Relaxed surfaces of HfZrCN (R3m)

Miller indices refer to the conventional cell with roughly a = 3.3 Å, c = 16.1 Å. A slab's termination, or an adsorbate's site, needn't be the most stable one. Unless it was free, the lattice is the bulk crystal's, which may come from another functional.

A (10-14) slab with H added as an adsorbate (C8HHf8N8Zr8), relaxed in RPBE with the first 16 atoms held:
33
Lattice="6.5795 0 0 0 6.5855 0 0 0 22.008" pbc="T T F"
N 0 3.318 6.263
N 3.29 3.318 6.263
C 0 6.542 6.26
C 3.29 6.542 6.26
Zr 1.645 1.622 6.368
Zr 4.935 1.622 6.368
Hf 1.645 4.934 6.408
Hf 4.935 4.934 6.408
Hf 0 0.003 8.58
Hf 3.29 0.003 8.58
C 1.645 1.616 8.604
C 4.935 1.616 8.604
Zr 0 3.262 8.603
Zr 3.29 3.262 8.603
N 1.645 4.946 8.577
N 4.935 4.946 8.577
Hf 1.645 1.66 10.873
Hf 4.934 1.654 10.853
Zr 1.644 4.9 10.873
Zr 4.934 4.888 10.87
N -0.001 0.003 10.963
N 3.29 0.003 10.962
C 0.002 3.257 10.97
C 3.287 3.257 10.97
Hf 3.317 3.249 13.126
Hf 6.552 3.249 13.125
Zr 3.334 6.581 13.093
Zr 6.536 6.581 13.093
N 1.646 1.627 13.232
N 4.935 1.629 13.254
C 4.935 4.915 13.273
C 1.646 4.881 13.359
H 1.633 5.25 14.429

A (10-14) slab with H added as an adsorbate (C8HHf8N8Zr8), relaxed in RPBE with the first 16 atoms held:
33
Lattice="6.5795 0 0 0 6.5855 0 0 0 22.008" pbc="T T F"
C 1.645 4.925 6.234
C 4.935 4.925 6.234
N 1.645 1.644 6.278
N 4.935 1.644 6.278
Hf 0 3.283 6.378
Hf 3.29 3.283 6.378
Zr 0 6.555 6.39
Zr 3.29 6.555 6.39
N 0 0.004 8.604
N 3.29 0.004 8.604
Hf 1.645 1.646 8.601
Hf 4.935 1.646 8.601
C 0 3.259 8.577
C 3.29 3.259 8.577
Zr 1.645 4.906 8.577
Zr 4.935 4.906 8.577
Zr 3.29 3.253 10.849
Hf 0 0.023 10.872
Hf 3.29 0.017 10.874
C 1.643 1.607 10.941
C 4.936 1.607 10.941
Zr 0 3.253 10.864
N 1.639 4.949 11.003
N 4.94 4.948 11.002
Zr 1.681 1.649 13.121
Zr 4.899 1.65 13.121
Hf 1.68 4.898 13.096
Hf 4.899 4.898 13.095
N 0 3.309 13.252
N 3.29 3.307 13.269
C 0 6.524 13.316
C 3.29 6.538 13.253
H 6.57 0.179 14.419

A (10-14) slab with H added as an adsorbate (C8HHf8N8Zr8), relaxed in RPBE with the first 16 atoms held:
33
Lattice="6.5795 0 0 0 6.5855 0 0 0 22.008" pbc="T T F"
C 1.645 4.925 6.234
C 4.935 4.925 6.234
N 1.645 1.644 6.278
N 4.935 1.644 6.278
Hf 0 3.283 6.378
Hf 3.29 3.283 6.378
Zr 0 6.555 6.39
Zr 3.29 6.555 6.39
N 0 0.004 8.604
N 3.29 0.004 8.604
Hf 1.645 1.646 8.601
Hf 4.935 1.646 8.601
C 0 3.259 8.577
C 3.29 3.259 8.577
Zr 1.645 4.906 8.577
Zr 4.935 4.906 8.577
C 4.935 1.614 10.937
Zr 0.022 3.282 10.886
Zr 3.268 3.282 10.886
N 1.645 4.95 10.942
Hf 0.026 6.577 10.912
Hf 3.264 6.577 10.912
C 1.645 1.612 10.955
N 4.935 4.953 11.008
Zr 4.935 1.636 13.14
Hf 4.935 4.946 13.137
Zr 1.645 1.63 13.175
N 3.31 3.307 13.207
N 6.56 3.307 13.207
C 3.296 6.564 13.241
C 6.573 6.564 13.241
Hf 1.645 4.932 13.411
H 1.645 4.69 15.292
